Relaxed structures from a DFT study of interstitial B at the coincidence interface of Si-terminated CoSi2(111) with two sheets of graphene

They can include metastable forms and reference structures, such as a clean host or a free molecule. Learned potentials proposed many of the starting structures, and made any amorphous part.

A periodic cell (BCo32Si64), relaxed in r2SCAN+rVV10:
97
Lattice="10.6141 0 0 0 10.6141 0 0 0 10.6141" pbc="T T T"
Co 5.309 0.013 0.02
Co 7.974 2.656 0.008
Co 0.007 5.317 0.02
Co 5.292 5.297 0.013
Co 7.915 7.922 0.001
Co 2.653 7.978 0.007
Co 2.585 2.594 0.185
Si 1.03 1.034 1.038
Si 6.657 1.338 1.344
Si 9.239 1.302 1.312
Si 6.655 3.992 1.332
Si 9.318 3.958 1.339
Si 9.279 6.638 1.333
Si 1.333 6.662 1.343
Si 3.985 6.663 1.332
Si 1.295 9.244 1.311
Si 9.23 9.235 1.325
Si 3.953 9.321 1.34
Si 6.629 9.289 1.332
Si 4.105 1.361 1.367
Si 4.013 4.019 1.382
Si 1.353 4.116 1.368
Si 6.617 6.62 1.354
B 2.109 2.114 2.121
Co 2.583 0.18 2.6
Co 0.173 2.592 2.598
Co 7.97 0.001 2.665
Co 5.364 2.685 2.69
Co 7.989 5.293 2.66
Co 2.678 5.374 2.691
Co 5.288 7.996 2.661
Co 10.607 7.977 2.665
Si 6.654 1.329 4
Si 9.318 1.333 3.963
Si 4.011 1.38 4.023
Si 1.372 4.019 4.025
Si 3.999 4.009 4.016
Si 6.662 4.007 4.014
Si 9.339 3.95 3.956
Si 6.633 6.641 3.973
Si 9.29 6.634 3.985
Si 1.316 6.663 4
Si 4.005 6.667 4.016
Si 1.328 9.321 3.963
Si 3.938 9.347 3.955
Si 6.631 9.296 3.985
Si 9.283 9.295 4
Si 1.35 1.361 4.122
Co 0.005 0.012 5.323
Co 5.287 0.01 5.301
Co 7.99 2.655 5.301
Co 0.001 5.297 5.305
Co 5.318 5.323 5.332
Co 2.647 7.996 5.3
Co 7.95 7.958 5.307
Co 2.676 2.685 5.378
Si 6.615 1.347 6.625
Si 9.279 1.326 6.646
Si 6.634 3.966 6.65
Si 9.293 3.976 6.643
Si 1.344 6.62 6.628
Si 3.956 6.642 6.648
Si 6.636 6.638 6.647
Si 9.271 6.615 6.621
Si 1.316 9.29 6.645
Si 3.974 9.296 6.641
Si 6.602 9.283 6.619
Si 9.278 9.283 6.619
Si 1.333 1.337 6.667
Si 3.983 1.33 6.671
Si 1.317 3.993 6.671
Si 4.004 4.006 6.673
Co 10.602 7.922 7.928
Co 7.912 10.608 7.926
Co 2.652 0.001 7.983
Co 5.289 2.655 8.003
Co 10.609 2.656 7.986
Co 2.648 5.293 8.002
Co 7.954 5.299 7.967
Co 5.293 7.959 7.964
Si 9.231 1.313 9.24
Si 1.315 9.235 9.241
Si 9.178 9.19 9.193
Si 1.295 1.302 9.252
Si 3.954 1.333 9.327
Si 6.63 1.326 9.296
Si 1.329 3.957 9.327
Si 6.634 3.976 9.303
Si 9.287 3.991 9.303
Si 1.318 6.639 9.296
Si 3.975 6.635 9.302
Si 6.604 6.615 9.286
Si 9.28 6.613 9.29
Si 3.984 9.296 9.3
Si 6.607 9.284 9.29
Si 3.94 3.949 9.355
Co 10.455 10.457 10.467

A periodic cell (BC84Co36Si72), relaxed in r2SCAN+rVV10 with the first 69 atoms held:
193
Lattice="5.6295 9.7506 0 -11.259 0 0 0 0 20.6422" pbc="T T T"
C -9.938 0.454 15.361
C -2.432 0.453 15.366
C -4.844 0.918 15.366
C -1.091 0.918 15.361
C -7.257 1.382 15.364
C -3.504 1.382 15.369
C -9.669 1.847 15.358
C -5.916 1.847 15.364
C -8.33 2.31 15.364
C -0.823 2.311 15.358
C -3.235 2.775 15.366
C 0.517 2.775 15.361
C -5.648 3.239 15.358
C -1.894 3.239 15.364
C -8.061 3.704 15.366
C -4.308 3.704 15.361
C -6.72 4.168 15.361
C 0.786 4.169 15.366
C -1.627 4.632 15.364
C 2.126 4.632 15.369
C -4.04 5.097 15.358
C -0.287 5.098 15.364
C -6.452 5.561 15.358
C -2.7 5.56 15.364
C -5.112 6.025 15.361
C 2.394 6.025 15.366
C -0.019 6.489 15.358
C 3.735 6.489 15.364
C -2.432 6.954 15.366
C 1.321 6.954 15.361
C -4.844 7.419 15.366
C -1.091 7.419 15.361
C -3.504 7.883 15.369
C 4.002 7.883 15.364
C -5.916 8.348 15.364
C 1.59 8.347 15.358
C -0.823 8.812 15.358
C 2.929 8.811 15.364
C -3.236 9.276 15.366
C 0.517 9.275 15.361
C -1.895 9.74 15.364
C 5.611 9.74 15.358
Si -9.134 0.296 18.769
Si -5.378 0.299 18.769
Si -1.629 0.3 18.769
Si -3.504 3.547 18.769
Si 0.252 3.55 18.769
Si -7.258 3.551 18.769
Si -5.378 6.8 18.769
Si -1.629 6.801 18.769
Si 2.125 6.797 18.769
Co -9.133 2.464 19.424
Co -5.382 2.466 19.424
Co -1.626 2.467 19.424
Co -7.255 5.717 19.424
Co -3.503 5.714 19.424
Co 0.248 5.716 19.424
Co -5.382 8.966 19.424
Co -1.626 8.968 19.424
Co 2.126 8.964 19.424
Si -7.257 1.382 20.189
Si -3.504 1.382 20.186
Si 0.249 1.382 20.189
Si -5.38 4.632 20.189
Si -1.627 4.632 20.189
Si 2.126 4.632 20.186
Si -3.504 7.883 20.186
Si 0.249 7.883 20.189
Si 4.002 7.883 20.189
Si -9.134 2.471 1.066
Si -5.369 2.47 1.069
Si -1.639 2.47 1.069
Si -7.256 5.713 1.071
Si -3.504 5.699 1.069
Si 0.247 5.712 1.071
Si -5.387 8.96 1.066
Si -1.621 8.96 1.066
Si 2.125 8.965 1.071
Co -7.243 1.388 1.821
Co 0.237 1.388 1.822
Co 2.126 4.628 1.846
Co -3.503 7.866 1.82
Co 0.248 7.881 1.848
Co 4.004 7.881 1.848
Co -3.503 1.381 1.853
Co -5.379 4.63 1.855
Co -1.628 4.63 1.855
Si -9.132 0.298 2.502
Si -5.379 0.3 2.594
Si -1.628 0.299 2.594
Si -7.254 3.546 2.595
Si -3.503 3.546 2.612
Si 0.247 3.546 2.596
Si -5.378 6.796 2.594
Si -1.629 6.795 2.595
Si 2.126 6.797 2.581
Si -7.246 1.38 4.11
Si 0.223 1.381 4.112
Si 2.118 4.622 4.146
Si -3.511 7.847 4.111
Si 0.244 7.869 4.146
Si 3.994 7.869 4.146
Si -3.511 1.369 4.164
Si -5.388 4.619 4.166
Si -1.635 4.619 4.165
Co -9.142 0.285 4.742
Co -5.397 0.287 4.903
Co -1.626 0.286 4.904
Co -7.268 3.527 4.904
Co -3.511 3.534 4.919
Co 0.246 3.528 4.905
Co -5.383 6.793 4.903
Co -1.639 6.793 4.904
Co 2.119 6.786 4.881
Si -1.625 8.948 5.649
Si -1.631 2.449 5.699
Si -9.141 2.462 5.65
Si -5.391 2.45 5.699
Si -7.265 5.702 5.66
Si -3.511 5.706 5.697
Si 0.243 5.703 5.661
Si -5.396 8.947 5.65
Si 2.118 8.953 5.66
Si -9.14 0.284 6.853
Si -5.414 0.279 7.204
Si -1.605 0.277 7.206
Si -7.282 3.513 7.205
Si -3.509 3.533 7.215
Si 0.262 3.515 7.205
Si -5.378 6.812 7.204
Si -1.64 6.811 7.204
Si 2.121 6.784 7.183
Co -7.26 5.699 7.939
Co 0.241 5.699 7.941
Co 2.119 8.953 7.938
Co -9.14 2.31 8.009
Co -5.388 2.449 8.007
Co -1.631 2.448 8.007
Co -3.51 5.7 8.002
Co -5.264 9.02 8.012
Co -1.754 9.022 8.01
Si -3.51 1.357 8.607
Si -5.394 4.622 8.609
Si -1.627 4.622 8.616
Si 2.12 4.587 8.578
Si 0.215 7.884 8.578
Si 4.022 7.883 8.585
Si -7.209 1.398 8.725
Si 0.19 1.397 8.719
Si -3.508 7.803 8.706
B -9.136 0.289 8.826
C -6.317 0.435 12.018
C -2.565 0.436 12.016
C -8.732 0.901 12.034
C -4.978 0.9 12.015
C -7.39 1.365 12.02
C 0.115 1.365 12.034
C -9.803 1.83 12.036
C -2.297 1.83 12.022
C -4.71 2.293 12.016
C -0.958 2.294 12.031
C -7.122 2.759 12.017
C -3.37 2.758 12.016
C -5.782 3.221 12.02
C 1.724 3.222 12.023
C -8.195 3.687 12.017
C -0.688 3.685 12.021
C -3.102 4.15 12.015
C 0.651 4.15 12.018
C -5.514 4.615 12.02
C -1.761 4.615 12.013
C -7.926 5.08 12.014
C -4.173 5.079 12.023
C -6.587 5.544 12.019
C 0.919 5.543 12.015
C -1.492 6.008 12.019
C 2.26 6.008 12.01
C -3.905 6.471 12.031
C -0.152 6.471 12.02
C -6.318 6.935 12.018
C -2.565 6.936 12.029
C -4.978 7.4 12.029
C 2.527 7.401 12.009
C 0.116 7.864 12.02
C 3.868 7.865 12.01
C -2.297 8.329 12.034
C 1.457 8.329 12.014
C -4.711 8.793 12.039
C -0.957 8.793 12.025
C -3.37 9.257 12.04
C 4.137 9.258 12.018
C 1.725 9.722 12.014
C 5.477 9.721 12.032

A periodic cell (BC84Co36Si72), relaxed in r2SCAN+rVV10 with the first 69 atoms held:
193
Lattice="5.6295 9.7506 0 -11.259 0 0 0 0 20.6422" pbc="T T T"
C -9.938 0.454 15.361
C -2.432 0.453 15.366
C -4.844 0.918 15.366
C -1.091 0.918 15.361
C -7.257 1.382 15.364
C -3.504 1.382 15.369
C -9.669 1.847 15.358
C -5.916 1.847 15.364
C -8.33 2.31 15.364
C -0.823 2.311 15.358
C -3.235 2.775 15.366
C 0.517 2.775 15.361
C -5.648 3.239 15.358
C -1.894 3.239 15.364
C -8.061 3.704 15.366
C -4.308 3.704 15.361
C -6.72 4.168 15.361
C 0.786 4.169 15.366
C -1.627 4.632 15.364
C 2.126 4.632 15.369
C -4.04 5.097 15.358
C -0.287 5.098 15.364
C -6.452 5.561 15.358
C -2.7 5.56 15.364
C -5.112 6.025 15.361
C 2.394 6.025 15.366
C -0.019 6.489 15.358
C 3.735 6.489 15.364
C -2.432 6.954 15.366
C 1.321 6.954 15.361
C -4.844 7.419 15.366
C -1.091 7.419 15.361
C -3.504 7.883 15.369
C 4.002 7.883 15.364
C -5.916 8.348 15.364
C 1.59 8.347 15.358
C -0.823 8.812 15.358
C 2.929 8.811 15.364
C -3.236 9.276 15.366
C 0.517 9.275 15.361
C -1.895 9.74 15.364
C 5.611 9.74 15.358
Si -9.134 0.296 18.769
Si -5.378 0.299 18.769
Si -1.629 0.3 18.769
Si -3.504 3.547 18.769
Si 0.252 3.55 18.769
Si -7.258 3.551 18.769
Si -5.378 6.8 18.769
Si -1.629 6.801 18.769
Si 2.125 6.797 18.769
Co -9.133 2.464 19.424
Co -5.382 2.466 19.424
Co -1.626 2.467 19.424
Co -7.255 5.717 19.424
Co -3.503 5.714 19.424
Co 0.248 5.716 19.424
Co -5.382 8.966 19.424
Co -1.626 8.968 19.424
Co 2.126 8.964 19.424
Si -7.257 1.382 20.189
Si -3.504 1.382 20.186
Si 0.249 1.382 20.189
Si -5.38 4.632 20.189
Si -1.627 4.632 20.189
Si 2.126 4.632 20.186
Si -3.504 7.883 20.186
Si 0.249 7.883 20.189
Si 4.002 7.883 20.189
Si -9.133 2.461 1.069
Si -5.379 2.463 1.069
Si -1.628 2.463 1.068
Si -7.257 5.713 1.069
Si -3.503 5.71 1.068
Si 0.25 5.713 1.069
Si -5.379 8.964 1.069
Si -1.628 8.964 1.069
Si 2.126 8.962 1.069
Co -7.254 1.381 1.835
Co -3.502 1.376 1.846
Co 0.247 1.381 1.835
Co -5.382 4.631 1.848
Co -1.623 4.631 1.847
Co 2.127 4.626 1.841
Co -3.503 7.876 1.833
Co 0.248 7.881 1.843
Co 4.006 7.881 1.844
Si -9.133 0.295 2.593
Si -5.381 0.297 2.589
Si -1.624 0.296 2.59
Si -7.257 3.544 2.589
Si -3.502 3.546 2.57
Si 0.252 3.544 2.59
Si -5.377 6.798 2.589
Si -1.628 6.798 2.59
Si 2.127 6.796 2.576
Si -7.266 1.365 4.125
Si 0.248 1.366 4.125
Si 2.12 4.611 4.145
Si -3.509 7.872 4.124
Si 0.238 7.872 4.147
Si 4.003 7.872 4.147
Si -3.508 1.354 4.152
Si -5.397 4.623 4.153
Si -1.622 4.624 4.152
Co -9.139 0.283 4.889
Co -5.404 0.279 4.894
Co -1.614 0.278 4.896
Co -7.276 3.52 4.894
Co -3.509 3.532 4.859
Co 0.257 3.521 4.895
Co -5.381 6.802 4.895
Co -1.637 6.802 4.895
Co 2.12 6.784 4.867
Si -7.266 5.702 5.646
Si 0.247 5.703 5.647
Si 2.12 8.946 5.646
Si -9.139 2.401 5.702
Si -1.631 2.449 5.655
Si -5.386 2.45 5.655
Si -3.509 5.7 5.653
Si -5.342 8.975 5.704
Si -1.674 8.975 5.703
B -9.138 0.282 6.845
Si -3.506 3.53 7.139
Si -5.402 0.275 7.179
Si -1.611 0.273 7.182
Si -7.276 3.52 7.179
Si 0.262 3.521 7.18
Si -5.382 6.801 7.18
Si -1.631 6.801 7.179
Si 2.123 6.782 7.169
Co -7.257 5.696 7.931
Co -3.507 5.652 7.948
Co 0.243 5.696 7.933
Co 2.121 8.951 7.931
Co -9.136 2.344 7.985
Co -5.344 2.471 7.953
Co -1.667 2.469 7.953
Co -5.294 8.999 7.989
Co -1.718 9 7.987
Si -3.507 1.353 8.575
Si 0.095 1.453 8.646
Si -5.393 4.622 8.577
Si -1.621 4.621 8.584
Si 2.122 4.596 8.564
Si -3.505 7.687 8.635
Si 0.229 7.875 8.564
Si 4.014 7.874 8.57
Si -7.105 1.455 8.651
Si -9.133 0.281 8.911
C -6.313 0.412 12.012
C -2.562 0.413 12.012
C -8.728 0.878 12.026
C -4.974 0.877 12.008
C -7.385 1.342 12.014
C 0.118 1.342 12.034
C -9.801 1.808 12.034
C -2.293 1.806 12.016
C -4.707 2.27 12.008
C -0.954 2.271 12.026
C -7.118 2.736 12.011
C -3.366 2.734 12.006
C -5.778 3.198 12.011
C 1.727 3.199 12.019
C -8.191 3.664 12.011
C -0.685 3.662 12.014
C -3.098 4.127 12.005
C 0.655 4.127 12.014
C -5.51 4.592 12.011
C -1.757 4.591 12.004
C -7.923 5.057 12.009
C -4.169 5.056 12.013
C -6.583 5.52 12.013
C 0.923 5.52 12.009
C -1.488 5.985 12.011
C 2.263 5.985 12.006
C -3.902 6.448 12.022
C -0.149 6.448 12.014
C -6.315 6.912 12.014
C -2.561 6.912 12.021
C -4.975 7.376 12.024
C 2.531 7.377 12.005
C 0.12 7.841 12.014
C 3.872 7.841 12.007
C -2.292 8.305 12.027
C 1.46 8.306 12.009
C -4.708 8.769 12.036
C -0.953 8.77 12.019
C -3.367 9.233 12.033
C 4.14 9.235 12.016
C 1.728 9.699 12.008
C 5.48 9.698 12.033

A periodic cell (BC84Co36Si72), relaxed in r2SCAN+rVV10 with the first 69 atoms held:
193
Lattice="5.6295 9.7506 0 -11.259 0 0 0 0 20.6422" pbc="T T T"
C -9.938 0.454 15.361
C -2.432 0.453 15.366
C -4.844 0.918 15.366
C -1.091 0.918 15.361
C -7.257 1.382 15.364
C -3.504 1.382 15.369
C -9.669 1.847 15.358
C -5.916 1.847 15.364
C -8.33 2.31 15.364
C -0.823 2.311 15.358
C -3.235 2.775 15.366
C 0.517 2.775 15.361
C -5.648 3.239 15.358
C -1.894 3.239 15.364
C -8.061 3.704 15.366
C -4.308 3.704 15.361
C -6.72 4.168 15.361
C 0.786 4.169 15.366
C -1.627 4.632 15.364
C 2.126 4.632 15.369
C -4.04 5.097 15.358
C -0.287 5.098 15.364
C -6.452 5.561 15.358
C -2.7 5.56 15.364
C -5.112 6.025 15.361
C 2.394 6.025 15.366
C -0.019 6.489 15.358
C 3.735 6.489 15.364
C -2.432 6.954 15.366
C 1.321 6.954 15.361
C -4.844 7.419 15.366
C -1.091 7.419 15.361
C -3.504 7.883 15.369
C 4.002 7.883 15.364
C -5.916 8.348 15.364
C 1.59 8.347 15.358
C -0.823 8.812 15.358
C 2.929 8.811 15.364
C -3.236 9.276 15.366
C 0.517 9.275 15.361
C -1.895 9.74 15.364
C 5.611 9.74 15.358
Si -9.134 0.296 18.769
Si -5.378 0.299 18.769
Si -1.629 0.3 18.769
Si -3.504 3.547 18.769
Si 0.252 3.55 18.769
Si -7.258 3.551 18.769
Si -5.378 6.8 18.769
Si -1.629 6.801 18.769
Si 2.125 6.797 18.769
Co -9.133 2.464 19.424
Co -5.382 2.466 19.424
Co -1.626 2.467 19.424
Co -7.255 5.717 19.424
Co -3.503 5.714 19.424
Co 0.248 5.716 19.424
Co -5.382 8.966 19.424
Co -1.626 8.968 19.424
Co 2.126 8.964 19.424
Si -7.257 1.382 20.189
Si -3.504 1.382 20.186
Si 0.249 1.382 20.189
Si -5.38 4.632 20.189
Si -1.627 4.632 20.189
Si 2.126 4.632 20.186
Si -3.504 7.883 20.186
Si 0.249 7.883 20.189
Si 4.002 7.883 20.189
Si -9.14 2.454 1.069
Si -5.389 2.456 1.07
Si -1.634 2.457 1.071
Si -7.263 5.708 1.067
Si -3.51 5.71 1.067
Si 0.24 5.71 1.069
Si -5.385 8.957 1.067
Si -1.636 8.958 1.069
Si 2.117 8.958 1.07
Co -7.265 1.372 1.849
Co -3.513 1.373 1.848
Co 0.244 1.371 1.85
Co -5.387 4.625 1.843
Co -1.635 4.627 1.849
Co 2.118 4.623 1.839
Co -3.511 7.875 1.84
Co 0.24 7.875 1.848
Co 3.996 7.874 1.844
Si -9.141 0.286 2.604
Si -5.39 0.289 2.598
Si -1.635 0.29 2.58
Si -7.266 3.541 2.578
Si -3.512 3.54 2.579
Si 0.242 3.54 2.578
Si -5.386 6.791 2.585
Si -1.638 6.792 2.602
Si 2.118 6.789 2.578
Si -7.284 1.351 4.149
Si -5.405 4.606 4.144
Si 2.101 4.606 4.139
Si -3.526 7.858 4.133
Si 0.219 7.856 4.148
Si 3.979 7.855 4.144
Si -3.541 1.347 4.154
Si 0.234 1.347 4.155
Si -1.654 4.616 4.154
Co -9.149 0.26 4.913
Co -5.421 0.262 4.908
Co -1.657 0.268 4.88
Co -7.283 3.52 4.878
Co -3.533 3.518 4.879
Co 0.227 3.522 4.877
Co -5.402 6.773 4.885
Co -1.657 6.784 4.91
Co 2.099 6.773 4.878
Si -7.284 5.686 5.647
Si -9.159 2.435 5.661
Si -5.41 2.435 5.662
Si -1.652 2.437 5.651
Si -3.533 5.686 5.656
Si 0.222 5.687 5.657
Si -5.409 8.936 5.656
Si -1.656 8.935 5.707
Si 2.096 8.935 5.665
Si -9.143 0.248 7.207
Si -5.417 0.261 7.207
Si -1.661 0.26 7.18
Si -7.284 3.523 7.171
Si -3.536 3.514 7.178
Si 0.228 3.518 7.179
Si -5.426 6.755 7.173
Si -1.664 6.785 7.199
Si 2.106 6.764 7.17
Co -9.156 2.424 7.947
Co -5.413 2.422 7.95
Co -1.657 2.43 7.936
Co -7.288 5.68 7.936
Co -3.535 5.685 7.938
Co 0.218 5.689 7.94
Co -5.405 8.928 7.935
Co 2.084 8.932 7.955
Co -1.629 8.945 8.155
Si -7.286 1.405 8.636
Si -3.523 1.355 8.589
Si 0.214 1.355 8.569
Si -5.412 4.591 8.578
Si -1.652 4.588 8.573
Si 2.092 4.595 8.585
Si 0.265 7.814 8.625
Si 3.968 7.851 8.583
Si -3.615 7.804 8.684
B -2.104 8.563 9.883
C -2.074 8.476 11.582
C -6.087 0.582 11.934
C -8.517 1.05 11.934
C -7.166 1.514 11.929
C -1.274 6.149 11.941
C -3.677 6.608 11.949
C 0.074 6.618 11.948
C -2.345 7.053 11.868
C -4.754 7.545 11.943
C 0.346 8.016 11.943
C -4.49 8.947 11.941
C -0.708 8.949 11.865
C -3.168 9.426 11.864
C -3.678 0.118 12.018
C 0.068 0.121 12.008
C -2.34 0.582 12.028
C -4.749 1.046 12.004
C 0.337 1.513 12.019
C -9.586 1.98 12.008
C -2.074 1.975 12.033
C -4.486 2.438 12.023
C -0.736 2.441 12.032
C -6.901 2.901 11.987
C -3.146 2.9 12.031
C -5.558 3.365 12.016
C 1.944 3.371 12.015
C -7.973 3.833 12.006
C -0.466 3.83 12.02
C -2.879 4.292 12.018
C 0.872 4.297 12.012
C -5.291 4.756 12.023
C -1.54 4.755 12.002
C -7.702 5.226 12.015
C -3.949 5.219 12.015
C -6.361 5.687 12.012
C 1.141 5.694 11.995
C 2.485 6.156 12.009
C -6.088 7.082 11.99
C 2.755 7.548 12.016
C 4.095 8.012 12.006
C 1.686 8.478 12.01
C 4.36 9.405 12.018

A periodic cell (BC84Co36Si72), relaxed in r2SCAN+rVV10 with the first 69 atoms held:
193
Lattice="5.6295 9.7506 0 -11.259 0 0 0 0 20.6422" pbc="T T T"
C -9.938 0.454 15.361
C -2.432 0.453 15.366
C -4.844 0.918 15.366
C -1.091 0.918 15.361
C -7.257 1.382 15.364
C -3.504 1.382 15.369
C -9.669 1.847 15.358
C -5.916 1.847 15.364
C -8.33 2.31 15.364
C -0.823 2.311 15.358
C -3.235 2.775 15.366
C 0.517 2.775 15.361
C -5.648 3.239 15.358
C -1.894 3.239 15.364
C -8.061 3.704 15.366
C -4.308 3.704 15.361
C -6.72 4.168 15.361
C 0.786 4.169 15.366
C -1.627 4.632 15.364
C 2.126 4.632 15.369
C -4.04 5.097 15.358
C -0.287 5.098 15.364
C -6.452 5.561 15.358
C -2.7 5.56 15.364
C -5.112 6.025 15.361
C 2.394 6.025 15.366
C -0.019 6.489 15.358
C 3.735 6.489 15.364
C -2.432 6.954 15.366
C 1.321 6.954 15.361
C -4.844 7.419 15.366
C -1.091 7.419 15.361
C -3.504 7.883 15.369
C 4.002 7.883 15.364
C -5.916 8.348 15.364
C 1.59 8.347 15.358
C -0.823 8.812 15.358
C 2.929 8.811 15.364
C -3.236 9.276 15.366
C 0.517 9.275 15.361
C -1.895 9.74 15.364
C 5.611 9.74 15.358
Si -9.134 0.296 18.769
Si -5.378 0.299 18.769
Si -1.629 0.3 18.769
Si -3.504 3.547 18.769
Si 0.252 3.55 18.769
Si -7.258 3.551 18.769
Si -5.378 6.8 18.769
Si -1.629 6.801 18.769
Si 2.125 6.797 18.769
Co -9.133 2.464 19.424
Co -5.382 2.466 19.424
Co -1.626 2.467 19.424
Co -7.255 5.717 19.424
Co -3.503 5.714 19.424
Co 0.248 5.716 19.424
Co -5.382 8.966 19.424
Co -1.626 8.968 19.424
Co 2.126 8.964 19.424
Si -7.257 1.382 20.189
Si -3.504 1.382 20.186
Si 0.249 1.382 20.189
Si -5.38 4.632 20.189
Si -1.627 4.632 20.189
Si 2.126 4.632 20.186
Si -3.504 7.883 20.186
Si 0.249 7.883 20.189
Si 4.002 7.883 20.189
Si -9.139 2.46 1.07
Si -5.385 2.461 1.071
Si -1.632 2.452 1.068
Si -7.261 5.713 1.07
Si -3.51 5.71 1.065
Si 0.249 5.71 1.065
Si -5.392 8.966 1.065
Si -1.632 8.965 1.065
Si 2.129 8.965 1.068
Co -7.262 1.375 1.847
Co -3.509 1.377 1.849
Co -5.383 4.629 1.846
Co -1.63 4.617 1.827
Co 2.12 4.629 1.844
Co -3.517 7.883 1.827
Co 0.255 7.883 1.826
Co 0.244 1.377 1.851
Co 3.998 7.879 1.852
Si -1.63 6.795 2.532
Si -9.14 0.292 2.589
Si -5.383 0.292 2.592
Si -1.633 0.295 2.596
Si -7.263 3.545 2.581
Si -3.507 3.543 2.589
Si 0.244 3.544 2.592
Si -5.385 6.796 2.587
Si 2.121 6.796 2.592
Si -7.274 1.369 4.144
Si -5.4 4.614 4.144
Si -1.641 4.598 4.117
Si 2.112 4.613 4.143
Si -3.53 7.872 4.116
Si 0.248 7.872 4.115
Si -3.527 1.366 4.157
Si 0.233 1.367 4.156
Si 3.984 7.862 4.156
Co -1.639 6.778 4.785
Co -9.147 0.278 4.898
Co -5.407 0.274 4.902
Co -1.648 0.28 4.902
Co -7.274 3.531 4.883
Co -3.519 3.539 4.898
Co 0.23 3.535 4.902
Co -5.393 6.779 4.896
Co 2.103 6.781 4.902
Si -3.524 5.699 5.636
Si -5.396 8.946 5.647
Si -1.649 8.948 5.638
Si -9.149 2.445 5.657
Si -5.398 2.448 5.655
Si -1.649 2.45 5.675
Si -7.272 5.697 5.656
Si 0.242 5.691 5.653
Si 2.101 8.948 5.678
Si -1.622 6.766 6.931
Si -9.139 0.241 7.204
Si -5.434 0.262 7.198
Si -1.629 0.265 7.196
Si -7.28 3.532 7.181
Si 0.231 3.54 7.195
Si -3.523 3.565 7.194
Si -5.358 6.786 7.204
Si 2.097 6.772 7.195
Co -9.158 2.437 7.941
Co -5.4 2.445 7.94
Co -7.271 5.704 7.941
Co -5.335 8.907 7.936
Co -1.651 2.429 7.972
Co 0.147 5.741 8.001
Co -3.458 5.808 7.979
Co -1.719 8.831 7.982
Co 2.111 8.952 7.977
B -3.589 7.896 8.161
Si -7.277 1.346 8.577
Si 0.221 1.336 8.585
Si -3.531 1.364 8.574
Si -1.66 4.529 8.631
Si -5.385 4.62 8.57
Si 2.092 4.62 8.578
Si 0.286 7.909 8.631
Si 3.999 7.882 8.592
Si -1.913 6.923 9.279
C -6.192 0.444 12.037
C -2.44 0.443 12.012
C -8.607 0.909 12.023
C -4.852 0.907 12.026
C -7.265 1.372 12.021
C 0.241 1.371 12.015
C -9.678 1.836 12.019
C -2.171 1.836 12.016
C -4.585 2.3 12.017
C -0.831 2.299 12.022
C -6.997 2.765 12.014
C -3.244 2.764 12.019
C -5.657 3.228 12.019
C 1.85 3.228 12.02
C -8.069 3.693 12.016
C -0.562 3.691 12.036
C -2.976 4.157 12.032
C 0.778 4.156 12.034
C -5.39 4.621 12.022
C -1.635 4.619 12.05
C -7.801 5.086 12.019
C -4.049 5.086 12.035
C 1.046 5.549 12.05
C -6.462 5.551 12.019
C 2.386 6.015 12.031
C -3.784 6.478 12.045
C -6.194 6.942 12.014
C -4.854 7.407 12.023
C 2.653 7.408 12.027
C 3.993 7.872 12.009
C 1.582 8.337 12.044
C -4.586 8.801 12.019
C -3.246 9.267 12.035
C 4.262 9.265 12.007
C 1.85 9.729 12.027
C 5.602 9.728 12.01
C -1.363 6.012 12.076
C -0.024 6.478 12.079
C -2.442 6.945 12.06
C 0.242 7.872 12.069
C -2.172 8.342 12.068
C -0.832 8.803 12.068
